Relaxed structures: V3GeS4O

In V3GeS4O, every V atom was replaced by Fe or Ta. Each began in the structure of V3GeS4O, and the atoms and the lattice relaxed within its symmetry.

Fe3GeS4O (P-6m2), held on the lattice of V3GeS4O, spin-polarized, relaxed in PBE (VASP):
{"group": "P-6m2", "cell": {"a": 7.078, "c": 3.577}, "sites": [["Fe", "3k", 0.1384, 0.2769, 0.5], ["Ge", "1e", "2/3", "1/3", 0], ["O", "1f", "2/3", "1/3", 0.5], ["S", "1d", "1/3", "2/3", 0.5], ["S", "3j", 0.2902, 0.1451, 0]]}
